Relaxed structures from a DFT study of interstitial Pt inside the layer in free-standing monolayer 2H-MoS2

They can include metastable forms and reference structures, such as a clean host or a free molecule. Learned potentials proposed many of the starting structures, and made any amorphous part.

A slab (Mo36PtS72, charge +2), relaxed in r2SCAN+rVV10:
109
Lattice="19.0338 0 0 -9.5169 16.4837 0 0 0 19" pbc="T T F"
S -7.527 15.336 7.5
S -6.275 12.717 7.83
S -4.633 15.561 7.83
S 9.563 1.848 7.946
S 3.148 1.894 7.882
S 6.379 1.851 7.883
S 4.778 4.581 7.88
S 7.967 4.575 7.908
S -3.188 7.311 7.945
S -0.012 7.338 7.908
S 3.176 7.33 7.866
S 6.368 7.313 7.873
S 9.538 7.297 7.907
S 12.698 7.278 7.946
S -4.747 10.034 7.888
S 11.104 10.034 7.882
S -1.588 10.066 7.884
S 1.579 10.078 7.87
S 4.757 10.069 7.866
S 7.939 10.055 7.88
S -3.135 12.8 7.855
S 0.006 12.827 7.884
S 3.157 12.826 7.908
S 9.451 12.811 7.881
S -1.546 15.579 7.889
S 1.592 15.589 7.945
S 12.755 1.854 8.048
S 14.289 4.511 8.047
S -1.61 4.606 7.999
S 1.567 4.596 7.954
S 11.14 4.558 7.976
S 6.32 12.829 7.953
S 4.723 15.576 8
S -0.076 1.963 8.097
S 7.78 15.569 8.098
S 15.922 1.797 8.218
Pt -9.149 16.273 8.868
Mo -7.873 13.711 9.308
Mo -6.293 16.447 9.309
Mo 6.378 0.01 9.431
Mo 4.775 2.745 9.433
Mo 3.202 5.521 9.442
Mo 6.362 5.493 9.444
Mo 4.771 8.235 9.42
Mo 7.941 8.229 9.443
Mo 1.594 8.259 9.435
Mo -3.17 10.989 9.437
Mo -0.004 10.992 9.437
Mo 3.162 10.974 9.435
Mo 6.337 10.951 9.441
Mo 9.527 10.977 9.433
Mo 12.698 10.956 9.43
Mo -4.725 13.718 9.389
Mo -1.585 13.735 9.437
Mo 9.508 0.004 9.486
Mo 7.943 2.753 9.471
Mo 9.527 5.489 9.49
Mo -0.006 5.566 9.52
Mo 11.104 8.229 9.471
Mo 14.267 8.248 9.486
Mo -1.588 8.266 9.471
Mo 1.565 13.727 9.471
Mo 4.694 13.706 9.52
Mo 11.113 2.747 9.553
Mo 1.603 2.811 9.557
Mo -3.187 5.536 9.559
Mo 12.694 5.486 9.553
Mo 7.885 13.69 9.556
Mo 3.13 16.476 9.56
Mo 14.3 2.733 9.665
Mo -1.553 2.973 9.738
Mo 6.166 16.342 9.739
Mo 18.154 0.508 10.741
S -7.942 15.575 10.83
S -6.338 12.823 10.93
S -4.756 15.561 10.931
S 3.203 1.782 10.974
S 6.343 1.83 11.005
S 4.78 4.576 10.995
S 7.923 4.583 11.028
S 1.658 4.702 11.041
S 6.349 7.324 10.993
S 9.51 7.331 11.028
S 0.025 7.412 11.036
S 3.196 7.352 10.988
S 4.748 10.041 10.988
S -4.758 10.097 11.013
S -1.588 10.103 11.008
S 1.582 10.076 10.994
S 7.944 10.057 10.994
S 11.104 10.076 11.005
S 6.274 12.697 11.041
S -3.179 12.825 10.984
S -0.026 12.808 11.008
S 3.111 12.757 11.036
S 9.575 12.819 10.973
S -1.606 15.556 11.013
S 9.489 1.826 11.061
S 11.082 4.591 11.092
S -3.182 7.406 11.063
S 12.68 7.354 11.061
S 1.513 15.537 11.064
S 12.656 1.816 11.151
S 14.273 4.616 11.151
S -1.599 4.832 11.186
S 4.533 15.452 11.186
S 15.985 1.761 11.284
S 0.073 2.42 11.5
S 7.459 15.21 11.5

A slab (Mo36PtS72, charge +2), relaxed in r2SCAN+rVV10:
109
Lattice="19.0338 0 0 -9.5169 16.4837 0 0 0 19" pbc="T T F"
S 0.015 2.129 7.529
S -1.595 4.871 7.524
S 4.506 15.438 7.525
S 7.686 15.414 7.53
S 12.639 1.842 7.627
S 15.887 1.822 7.557
S 14.245 4.625 7.627
S 9.475 1.843 7.711
S 1.646 4.643 7.728
S 7.919 4.584 7.745
S 11.073 4.601 7.69
S 3.206 7.336 7.741
S 9.511 7.341 7.746
S -3.201 7.431 7.675
S 0.033 7.422 7.69
S 12.662 7.364 7.711
S 4.771 10.047 7.741
S -1.597 10.115 7.721
S 1.584 10.08 7.715
S 6.323 12.744 7.728
S -0.037 12.817 7.721
S 3.111 12.752 7.69
S 1.486 15.548 7.676
S 6.322 1.827 7.795
S 4.776 4.545 7.786
S 6.362 7.321 7.756
S -4.772 10.116 7.756
S 7.973 10.082 7.786
S 11.1 10.103 7.795
S -3.191 12.836 7.792
S -1.625 15.566 7.756
S 3.168 1.745 7.898
S -6.341 12.843 7.917
S 9.594 12.875 7.899
S -4.771 15.561 7.917
S -7.891 15.55 8.165
Mo 17.747 0.749 8.964
Mo 14.268 2.756 9.125
Mo -1.563 3.17 9.085
Mo 5.995 16.26 9.086
Mo 11.099 2.754 9.229
Mo 12.686 5.502 9.229
Mo -3.192 5.578 9.19
Mo 0.009 5.597 9.23
Mo 4.679 13.685 9.231
Mo 3.095 16.467 9.191
Mo 9.498 0.007 9.272
Mo 1.597 2.84 9.293
Mo 7.935 2.759 9.311
Mo 3.194 5.52 9.311
Mo 6.356 5.499 9.321
Mo 9.518 5.499 9.286
Mo 4.774 8.238 9.309
Mo 7.937 8.237 9.321
Mo 11.099 8.24 9.311
Mo -4.77 8.263 9.272
Mo -1.585 8.281 9.256
Mo 1.603 8.272 9.28
Mo -3.159 10.989 9.321
Mo 0.001 10.993 9.283
Mo 3.159 10.967 9.28
Mo 6.338 10.965 9.312
Mo -1.575 13.732 9.321
Mo 1.557 13.723 9.257
Mo 7.86 13.688 9.293
Mo 6.394 0.01 9.374
Mo 4.773 2.741 9.385
Mo 12.709 10.949 9.374
Mo 9.534 10.987 9.385
Mo -4.692 13.703 9.439
Mo -7.814 13.69 9.614
Mo -6.241 16.413 9.614
Pt -8.971 16.174 10.108
S 15.978 1.77 10.532
S 12.732 1.842 10.73
S 14.293 4.544 10.73
S 9.554 1.845 10.828
S -0.047 1.979 10.802
S 11.128 4.57 10.804
S -1.611 4.749 10.805
S 1.567 4.661 10.834
S -3.182 7.349 10.8
S 12.701 7.295 10.828
S 0.004 7.38 10.821
S 1.584 10.08 10.848
S 3.132 12.798 10.822
S 6.268 12.804 10.835
S 4.604 15.512 10.805
S 7.785 15.543 10.802
S 1.566 15.573 10.801
S 6.394 1.859 10.919
S 4.774 4.609 10.895
S 7.956 4.589 10.866
S 6.354 7.326 10.879
S 9.525 7.306 10.866
S 3.176 7.35 10.862
S -4.717 10.023 10.886
S 11.109 10.024 10.92
S -1.564 10.065 10.851
S 4.744 10.065 10.862
S 7.917 10.052 10.895
S -3.082 12.773 10.929
S 0.022 12.813 10.851
S -1.517 15.565 10.886
S 3.158 1.925 10.973
S -6.199 12.657 11.02
S 9.433 12.794 10.974
S -4.539 15.531 11.02
S -7.369 15.249 11.476

A slab (Mo36PtS72, charge +2, net moment 2 μB), relaxed in r2SCAN+rVV10:
109
Lattice="19.0338 0 0 -9.5169 16.4837 0 0 0 19" pbc="T T F"
S -7.474 15.305 7.465
S -6.247 12.696 7.824
S -4.6 15.546 7.824
S 6.375 1.847 7.88
S 9.55 1.844 7.944
S 3.139 1.888 7.881
S 4.768 4.579 7.881
S 7.953 4.579 7.904
S -0.013 7.317 7.932
S 3.169 7.328 7.88
S 6.357 7.319 7.875
S 9.528 7.307 7.904
S 12.695 7.291 7.944
S -4.73 10.023 7.895
S 11.105 10.04 7.88
S -1.573 10.053 7.903
S 1.587 10.073 7.893
S 4.755 10.076 7.88
S 7.935 10.065 7.881
S -3.111 12.785 7.862
S 0.025 12.819 7.903
S 3.173 12.836 7.931
S 9.451 12.822 7.881
S -1.529 15.569 7.895
S 12.72 1.854 8.043
S 14.272 4.541 8.043
S -1.62 4.578 8.031
S 1.554 4.585 7.959
S 11.122 4.568 7.967
S -3.179 7.304 7.956
S 6.323 12.846 7.959
S 1.602 15.585 7.956
S 4.743 15.598 8.032
S -0.091 1.908 8.128
S 7.821 15.609 8.131
S 15.856 1.834 8.185
Pt -9.06 16.222 8.877
Mo -7.844 13.694 9.292
Mo -6.263 16.43 9.292
Mo 6.392 0.005 9.431
Mo 4.769 2.739 9.43
Mo 3.193 5.512 9.449
Mo 6.352 5.495 9.443
Mo 4.768 8.237 9.43
Mo 7.935 8.235 9.443
Mo 12.709 10.946 9.431
Mo -3.157 10.979 9.449
Mo 6.34 10.963 9.449
Mo 9.529 10.984 9.431
Mo -4.703 13.705 9.389
Mo -1.57 13.728 9.449
Mo 9.515 0.003 9.493
Mo 7.932 2.754 9.468
Mo 11.09 2.758 9.547
Mo -0.007 5.535 9.536
Mo 9.514 5.496 9.484
Mo 12.674 5.501 9.547
Mo 1.594 8.249 9.456
Mo 11.098 8.237 9.468
Mo 14.271 8.242 9.493
Mo -1.586 8.252 9.49
Mo 0.007 10.985 9.458
Mo 3.17 10.979 9.456
Mo 1.577 13.731 9.49
Mo 4.719 13.722 9.536
Mo 12.642 0.001 9.573
Mo 1.584 2.805 9.564
Mo -3.197 5.535 9.572
Mo 7.879 13.709 9.565
Mo 14.251 2.761 9.661
Mo -1.624 2.902 9.748
Mo 6.192 16.439 9.748
Mo 18.233 0.462 10.752
S -7.885 15.542 10.822
S -6.321 12.81 10.926
S -4.737 15.553 10.927
S 3.197 1.771 10.965
S 6.339 1.828 11.003
S 4.776 4.568 10.995
S 7.914 4.586 11.024
S 3.198 7.342 11
S 6.347 7.325 10.995
S 9.502 7.337 11.024
S 4.757 10.043 11
S -4.752 10.089 11.02
S -1.58 10.093 11.026
S 1.591 10.07 11.015
S 7.949 10.064 10.995
S 11.103 10.081 11.003
S -3.166 12.817 10.993
S -0.014 12.806 11.026
S 9.581 12.829 10.966
S -1.596 15.555 11.02
S 9.476 1.833 11.061
S 11.063 4.602 11.087
S 1.658 4.683 11.056
S -3.184 7.397 11.08
S 0.023 7.385 11.053
S 12.668 7.361 11.061
S 6.29 12.706 11.056
S 3.132 12.771 11.053
S 1.519 15.542 11.08
S 12.617 1.833 11.154
S 14.238 4.64 11.154
S -1.616 4.778 11.189
S 4.571 15.494 11.189
S 15.834 1.848 11.296
S 0.07 2.39 11.534
S 7.482 15.228 11.535

A slab (Mo36PtS72), relaxed in r2SCAN+rVV10:
109
Lattice="19.0338 0 0 -9.5169 16.4837 0 0 0 19" pbc="T T F"
S 9.541 1.845 7.941
S 12.687 1.825 7.947
S 6.416 1.853 7.946
S 0.055 2.019 7.931
S 4.814 4.632 7.947
S 7.969 4.608 7.944
S 11.123 4.593 7.946
S 1.656 4.722 7.914
S -1.572 4.762 7.875
S 9.535 7.348 7.943
S 12.692 7.335 7.943
S -3.187 7.372 7.939
S 0.014 7.39 7.938
S 3.203 7.383 7.935
S 6.375 7.356 7.941
S -4.759 10.079 7.938
S -1.595 10.075 7.934
S 1.559 10.066 7.93
S 4.739 10.066 7.934
S 7.927 10.09 7.946
S 3.071 12.739 7.926
S -6.29 12.807 7.932
S -3.142 12.796 7.938
S -0.028 12.791 7.929
S 6.251 12.77 7.944
S 4.462 15.418 7.851
S -4.57 15.531 7.897
S 1.498 15.534 7.931
S 7.635 15.466 7.904
S -1.543 15.551 7.929
S 15.918 1.746 8.017
S 3.295 1.89 7.972
S 14.291 4.567 7.951
S 11.101 10.094 7.95
S 9.507 12.856 7.962
S -7.699 15.507 7.96
Pt 0.976 0.459 9.506
Mo 17.64 0.62 9.503
Mo 14.274 2.729 9.5
Mo 4.851 2.799 9.501
Mo 7.981 2.774 9.5
Mo 11.119 2.754 9.5
Mo 1.707 2.988 9.503
Mo -1.566 3.095 9.501
Mo 6.39 5.535 9.501
Mo 9.545 5.519 9.5
Mo 12.709 5.502 9.5
Mo -3.167 5.556 9.5
Mo 0.035 5.59 9.501
Mo 3.219 5.583 9.501
Mo -4.765 8.263 9.5
Mo -1.588 8.269 9.5
Mo 1.598 8.273 9.501
Mo 4.777 8.265 9.5
Mo 7.95 8.265 9.501
Mo 11.113 8.258 9.501
Mo 3.128 10.948 9.5
Mo -6.323 10.997 9.501
Mo -3.166 10.978 9.5
Mo -0.019 10.977 9.5
Mo 6.303 10.968 9.5
Mo 9.504 11.014 9.501
Mo -7.867 13.65 9.502
Mo 4.601 13.649 9.5
Mo -4.686 13.728 9.501
Mo -1.572 13.721 9.5
Mo 1.525 13.695 9.5
Mo 7.826 13.676 9.501
Mo 5.889 16.19 9.5
Mo -6.017 16.429 9.502
Mo 3.046 16.439 9.5
Mo -3.07 16.473 9.501
Mo -0.012 16.482 9.5
S 15.918 1.747 10.985
S 3.297 1.891 11.032
S 14.291 4.567 11.049
S 9.506 12.855 11.04
S -7.694 15.505 11.048
S 9.541 1.845 11.059
S 12.687 1.824 11.053
S 6.417 1.853 11.056
S 0.054 2.022 11.076
S 4.814 4.633 11.055
S 7.969 4.608 11.057
S 11.123 4.593 11.054
S 1.656 4.724 11.089
S -1.573 4.763 11.127
S 9.535 7.348 11.058
S 12.692 7.335 11.057
S -3.187 7.372 11.061
S 0.014 7.391 11.064
S 3.203 7.383 11.067
S 6.375 7.356 11.06
S -4.758 10.079 11.063
S -1.594 10.075 11.067
S 1.559 10.067 11.07
S 4.739 10.066 11.066
S 7.926 10.09 11.056
S 11.101 10.094 11.051
S 3.071 12.739 11.074
S -6.289 12.806 11.07
S -3.141 12.795 11.063
S -0.028 12.791 11.071
S 6.25 12.769 11.057
S 4.462 15.418 11.149
S -4.569 15.53 11.105
S 1.498 15.534 11.069
S 7.632 15.464 11.1
S -1.542 15.551 11.072

A slab (Mo36PtS72, net moment 2 μB), relaxed in r2SCAN+rVV10:
109
Lattice="19.0338 0 0 -9.5169 16.4837 0 0 0 19" pbc="T T F"
S 4.453 15.414 7.848
S 9.543 1.846 7.934
S 12.689 1.821 7.949
S 6.417 1.854 7.933
S 0.03 2.004 7.922
S 4.814 4.626 7.933
S 7.971 4.607 7.934
S 11.127 4.592 7.941
S 1.645 4.705 7.905
S -1.572 4.785 7.865
S 9.536 7.349 7.934
S 12.692 7.337 7.936
S -3.187 7.382 7.931
S 0.014 7.395 7.927
S 3.2 7.369 7.925
S 6.376 7.353 7.93
S -4.755 10.08 7.928
S -1.592 10.078 7.922
S 1.561 10.064 7.921
S 4.739 10.057 7.927
S 7.934 10.094 7.937
S 11.101 10.099 7.939
S 3.066 12.737 7.921
S -6.273 12.799 7.917
S -3.135 12.794 7.924
S -0.029 12.789 7.92
S 6.232 12.76 7.932
S -7.658 15.5 7.93
S -4.559 15.529 7.884
S 1.492 15.531 7.925
S 7.604 15.455 7.923
S -1.541 15.551 7.919
S 15.925 1.749 8.011
S 3.287 1.888 7.955
S 14.295 4.57 7.951
S 9.494 12.882 7.957
Pt 0.948 0.398 9.473
Mo 17.599 0.668 9.503
Mo 14.275 2.731 9.501
Mo 4.849 2.796 9.486
Mo 7.979 2.774 9.491
Mo 11.118 2.754 9.496
Mo 1.686 2.96 9.487
Mo -1.566 3.131 9.501
Mo 6.39 5.532 9.489
Mo 9.546 5.519 9.492
Mo 12.709 5.506 9.495
Mo -3.161 5.575 9.496
Mo 0.031 5.597 9.492
Mo 3.218 5.564 9.488
Mo -4.765 8.269 9.493
Mo -1.588 8.277 9.492
Mo 1.599 8.27 9.49
Mo 4.777 8.254 9.49
Mo 7.951 8.265 9.491
Mo 11.112 8.263 9.492
Mo 3.128 10.944 9.492
Mo -6.322 10.995 9.49
Mo -3.163 10.981 9.49
Mo -0.017 10.977 9.491
Mo 6.305 10.962 9.493
Mo 9.513 11.022 9.49
Mo 4.593 13.645 9.497
Mo -7.832 13.676 9.483
Mo -4.676 13.725 9.488
Mo -1.572 13.719 9.491
Mo 1.518 13.693 9.494
Mo 7.788 13.656 9.496
Mo 5.864 16.201 9.502
Mo -6.015 16.428 9.485
Mo 3.036 16.428 9.499
Mo -3.068 16.476 9.489
Mo -0.015 16.481 9.493
S 12.685 1.821 11.048
S 15.928 1.761 10.998
S 3.286 1.886 11.016
S 6.413 1.855 11.045
S 4.814 4.625 11.043
S 7.968 4.608 11.048
S 11.124 4.594 11.048
S 14.294 4.575 11.043
S 9.535 7.35 11.049
S 12.69 7.34 11.05
S 6.376 7.352 11.05
S 7.936 10.093 11.045
S 11.101 10.1 11.043
S 9.501 12.882 11.022
S -7.673 15.507 11.032
S 9.538 1.846 11.052
S 0.038 2.001 11.053
S 1.648 4.701 11.074
S -1.571 4.791 11.128
S -3.187 7.386 11.056
S 0.017 7.396 11.055
S 3.201 7.367 11.053
S -4.756 10.083 11.054
S -1.592 10.079 11.059
S 1.561 10.062 11.061
S 4.739 10.055 11.056
S 3.064 12.734 11.067
S -6.277 12.804 11.058
S -3.137 12.795 11.055
S -0.032 12.788 11.064
S 6.234 12.756 11.059
S -4.565 15.53 11.092
S 1.488 15.529 11.066
S 7.609 15.452 11.077
S -1.545 15.551 11.063
S 4.45 15.412 11.152

A slab (Mo36PtS72, charge +1, net moment 1 μB), relaxed in r2SCAN+rVV10:
109
Lattice="19.0338 0 0 -9.5169 16.4837 0 0 0 19" pbc="T T F"
S 4.443 15.418 7.847
S 12.678 1.83 7.947
S 6.423 1.861 7.939
S 9.541 1.851 7.937
S 0.05 1.967 7.933
S 4.822 4.631 7.941
S 7.973 4.616 7.939
S 11.121 4.601 7.943
S -1.569 4.749 7.87
S 1.654 4.686 7.919
S 12.688 7.342 7.941
S -3.189 7.364 7.939
S 0.015 7.374 7.936
S 3.203 7.365 7.933
S 6.38 7.361 7.936
S 9.536 7.359 7.939
S -4.761 10.08 7.936
S -1.595 10.066 7.93
S 1.559 10.055 7.927
S 4.741 10.061 7.932
S 7.936 10.106 7.943
S 11.095 10.109 7.946
S 3.064 12.733 7.922
S -6.284 12.812 7.936
S -3.138 12.792 7.931
S -0.031 12.785 7.925
S 6.241 12.773 7.944
S -7.637 15.516 7.935
S -4.553 15.536 7.897
S 1.49 15.534 7.928
S 7.588 15.473 7.896
S -1.54 15.553 7.924
S 15.914 1.754 8.014
S 3.301 1.89 7.966
S 14.285 4.568 7.951
S 9.506 12.9 7.965
Mo 6.455 0.001 9.497
Mo 9.503 0.002 9.497
Pt 0.949 0.378 9.507
Mo 17.601 0.624 9.506
Mo 14.263 2.733 9.501
Mo 4.86 2.803 9.498
Mo 7.983 2.782 9.497
Mo 11.114 2.762 9.499
Mo 1.697 2.941 9.502
Mo -1.56 3.094 9.503
Mo -3.168 5.545 9.5
Mo 6.395 5.54 9.497
Mo 9.545 5.529 9.498
Mo 12.704 5.509 9.499
Mo 0.036 5.57 9.5
Mo 3.225 5.559 9.498
Mo -4.768 8.263 9.498
Mo -1.588 8.258 9.498
Mo 1.599 8.259 9.497
Mo 4.78 8.258 9.497
Mo 7.953 8.276 9.497
Mo 11.11 8.271 9.498
Mo 3.127 10.942 9.497
Mo -6.33 11 9.498
Mo -3.166 10.976 9.497
Mo -0.019 10.969 9.496
Mo 6.308 10.97 9.498
Mo 9.509 11.039 9.499
Mo 4.588 13.649 9.499
Mo -7.844 13.706 9.501
Mo -4.674 13.729 9.498
Mo -1.572 13.719 9.496
Mo 1.52 13.692 9.497
Mo 7.8 13.701 9.501
Mo 5.857 16.193 9.502
Mo -6.009 16.439 9.5
Mo 3.034 16.443 9.499
S 15.912 1.756 10.992
S 3.304 1.891 11.034
S 14.284 4.57 11.049
S 9.506 12.898 11.036
S 12.676 1.829 11.052
S 6.424 1.861 11.055
S 9.539 1.85 11.058
S 0.048 1.972 11.077
S 4.823 4.632 11.055
S 7.972 4.616 11.056
S 11.119 4.601 11.054
S 1.656 4.69 11.081
S -1.569 4.752 11.132
S 12.687 7.343 11.057
S -3.189 7.366 11.058
S 0.016 7.377 11.061
S 3.204 7.366 11.061
S 6.379 7.361 11.057
S 9.535 7.359 11.057
S -4.76 10.08 11.06
S -1.594 10.067 11.063
S 1.559 10.055 11.066
S 4.74 10.06 11.062
S 7.935 10.104 11.054
S 11.095 10.108 11.051
S 3.062 12.732 11.072
S -6.281 12.811 11.061
S -3.136 12.792 11.063
S -0.031 12.785 11.067
S 6.239 12.77 11.055
S -7.63 15.513 11.071
S -4.55 15.536 11.099
S 1.488 15.533 11.067
S 7.583 15.47 11.111
S -1.539 15.553 11.069
S 4.44 15.416 11.153

A slab (Mo36PtS72, charge +2), relaxed in HSE06:
109
Lattice="18.902 0 0 -9.451 16.3696 0 0 0 19" pbc="T T F"
S 0.015 2.12 7.544
S -1.582 4.839 7.535
S 4.469 15.32 7.536
S 7.622 15.297 7.544
S 12.55 1.825 7.635
S 15.782 1.801 7.57
S 14.146 4.588 7.635
S 9.408 1.825 7.719
S 1.636 4.608 7.735
S 10.995 4.565 7.697
S 3.184 7.281 7.749
S 12.575 7.309 7.719
S -3.178 7.377 7.682
S 0.034 7.368 7.697
S -1.585 10.04 7.727
S 1.573 10.005 7.721
S 4.737 9.972 7.749
S 6.278 12.648 7.735
S -0.037 12.722 7.727
S 3.087 12.656 7.697
S 1.474 15.434 7.682
S 6.279 1.809 7.803
S 4.744 4.508 7.795
S 7.864 4.547 7.753
S 6.318 7.265 7.764
S 9.445 7.285 7.753
S -4.738 10.041 7.762
S 7.919 10.007 7.795
S 11.024 10.027 7.803
S -3.167 12.742 7.797
S -1.613 15.452 7.763
S 3.148 1.727 7.909
S -6.295 12.748 7.925
S 9.53 12.78 7.908
S -4.736 15.448 7.925
S -7.829 15.434 8.179
Mo 17.622 0.739 8.969
Mo 14.168 2.733 9.126
Mo -1.553 3.145 9.088
Mo 5.951 16.142 9.088
Mo 11.022 2.73 9.229
Mo -3.171 5.538 9.19
Mo 12.598 5.459 9.229
Mo 0.011 5.558 9.23
Mo 4.643 13.581 9.23
Mo 3.07 16.347 9.19
Mo 9.432 0.001 9.271
Mo 7.88 2.735 9.311
Mo 1.588 2.821 9.294
Mo 3.171 5.478 9.311
Mo 6.313 5.456 9.321
Mo 9.453 5.456 9.285
Mo -4.736 8.202 9.271
Mo -1.573 8.22 9.255
Mo 1.592 8.212 9.279
Mo 4.741 8.176 9.309
Mo 7.883 8.175 9.321
Mo 11.022 8.177 9.311
Mo -3.136 10.908 9.319
Mo 0.001 10.912 9.282
Mo 3.136 10.885 9.28
Mo 6.292 10.884 9.311
Mo -1.564 13.631 9.319
Mo 1.546 13.622 9.255
Mo 7.802 13.584 9.294
Mo 6.352 0.004 9.374
Mo 4.742 2.717 9.386
Mo 9.469 10.905 9.386
Mo 12.624 10.867 9.373
Mo -4.655 13.601 9.438
Mo -7.755 13.588 9.616
Mo -6.194 16.291 9.616
Pt -8.907 16.056 10.12
S 15.871 1.75 10.523
S 12.643 1.824 10.721
S 14.193 4.508 10.721
S 9.488 1.826 10.819
S -0.054 1.974 10.79
S 11.051 4.533 10.795
S 1.556 4.628 10.828
S -1.6 4.719 10.796
S 12.614 7.24 10.819
S -3.16 7.295 10.792
S 0.004 7.328 10.813
S -1.552 9.991 10.842
S 1.572 10.005 10.839
S 0.022 12.718 10.842
S 3.107 12.702 10.814
S 6.221 12.708 10.828
S 4.565 15.396 10.796
S 7.715 15.43 10.79
S 1.553 15.459 10.793
S 6.353 1.84 10.911
S 4.742 4.573 10.887
S 7.902 4.553 10.858
S 3.154 7.296 10.854
S 6.309 7.27 10.871
S 9.459 7.25 10.858
S -4.682 9.948 10.877
S 11.034 9.948 10.911
S 4.71 9.99 10.854
S 7.862 9.977 10.887
S -3.057 12.678 10.92
S -1.505 15.451 10.877
S 3.137 1.912 10.965
S -6.149 12.56 11.012
S 9.364 12.696 10.965
S -4.501 15.415 11.012
S -7.301 15.128 11.465

A slab (Mo36PtS72, charge +2), relaxed in HSE06:
109
Lattice="18.902 0 0 -9.451 16.3696 0 0 0 19" pbc="T T F"
S -7.461 15.221 7.51
S -6.226 12.625 7.837
S -4.596 15.45 7.837
S 6.336 1.838 7.891
S 3.125 1.884 7.89
S 4.744 4.55 7.888
S 7.911 4.544 7.917
S 9.471 7.247 7.917
S -0.014 7.286 7.917
S 3.152 7.28 7.874
S 6.322 7.263 7.881
S -4.713 9.962 7.897
S -1.577 9.995 7.893
S 1.567 10.008 7.878
S 4.723 10 7.874
S 7.883 9.986 7.888
S 11.027 9.964 7.891
S -3.111 12.709 7.863
S 0.007 12.738 7.893
S 3.134 12.738 7.917
S 9.382 12.722 7.891
S -1.533 15.47 7.898
S 9.497 1.835 7.957
S 11.063 4.526 7.987
S -1.603 4.574 8.014
S 1.554 4.565 7.963
S 12.61 7.227 7.957
S -3.167 7.26 7.956
S 6.275 12.742 7.963
S 1.58 15.482 7.956
S 4.688 15.471 8.014
S 12.668 1.844 8.063
S -0.083 1.957 8.11
S 14.188 4.477 8.063
S 7.715 15.463 8.111
S 15.81 1.785 8.24
Pt -9.083 16.157 8.86
Mo -7.813 13.614 9.307
Mo -6.245 16.329 9.307
Mo 6.335 0.008 9.431
Mo 4.741 2.726 9.433
Mo 3.177 5.483 9.442
Mo 6.316 5.455 9.443
Mo 1.582 8.202 9.436
Mo 4.736 8.179 9.42
Mo 7.885 8.173 9.443
Mo -3.147 10.912 9.438
Mo -0.004 10.916 9.438
Mo 3.138 10.898 9.436
Mo 6.291 10.877 9.442
Mo 9.461 10.901 9.433
Mo 12.612 10.88 9.431
Mo -4.689 13.62 9.389
Mo -1.573 13.639 9.438
Mo 9.442 0.003 9.488
Mo 7.887 2.734 9.472
Mo -0.006 5.529 9.523
Mo 9.459 5.452 9.492
Mo -1.577 8.209 9.472
Mo 11.026 8.173 9.472
Mo 14.169 8.191 9.488
Mo 1.553 13.631 9.472
Mo 4.659 13.61 9.523
Mo 11.034 2.729 9.557
Mo 1.589 2.793 9.558
Mo 12.604 5.449 9.557
Mo -3.166 5.501 9.565
Mo 7.826 13.597 9.558
Mo 3.104 16.361 9.565
Mo 14.197 2.717 9.675
Mo -1.546 2.954 9.745
Mo 6.119 16.232 9.746
Mo 18.025 0.506 10.734
S -7.878 15.461 10.817
S -6.291 12.732 10.922
S -4.72 15.452 10.922
S 3.183 1.768 10.964
S 6.298 1.817 10.997
S 4.745 4.544 10.986
S 7.866 4.552 11.02
S 1.647 4.671 11.035
S 3.173 7.301 10.98
S 6.303 7.274 10.984
S 9.442 7.282 11.02
S 0.025 7.362 11.029
S -4.724 10.027 11.006
S -1.576 10.033 11.001
S 1.571 10.006 10.987
S 4.714 9.971 10.98
S 7.888 9.988 10.986
S 11.027 10.007 10.997
S 6.229 12.608 11.035
S -3.155 12.734 10.977
S -0.026 12.718 11.002
S 3.088 12.667 11.029
S 9.511 12.729 10.965
S -1.595 15.447 11.007
S 9.419 1.813 11.056
S 12.562 1.803 11.15
S 11.001 4.562 11.088
S 14.171 4.59 11.15
S 12.59 7.306 11.055
S -3.16 7.358 11.059
S 1.499 15.427 11.059
S -1.587 4.806 11.182
S 4.495 15.341 11.182
S 15.87 1.75 11.287
S 0.068 2.414 11.49
S 7.394 15.104 11.49
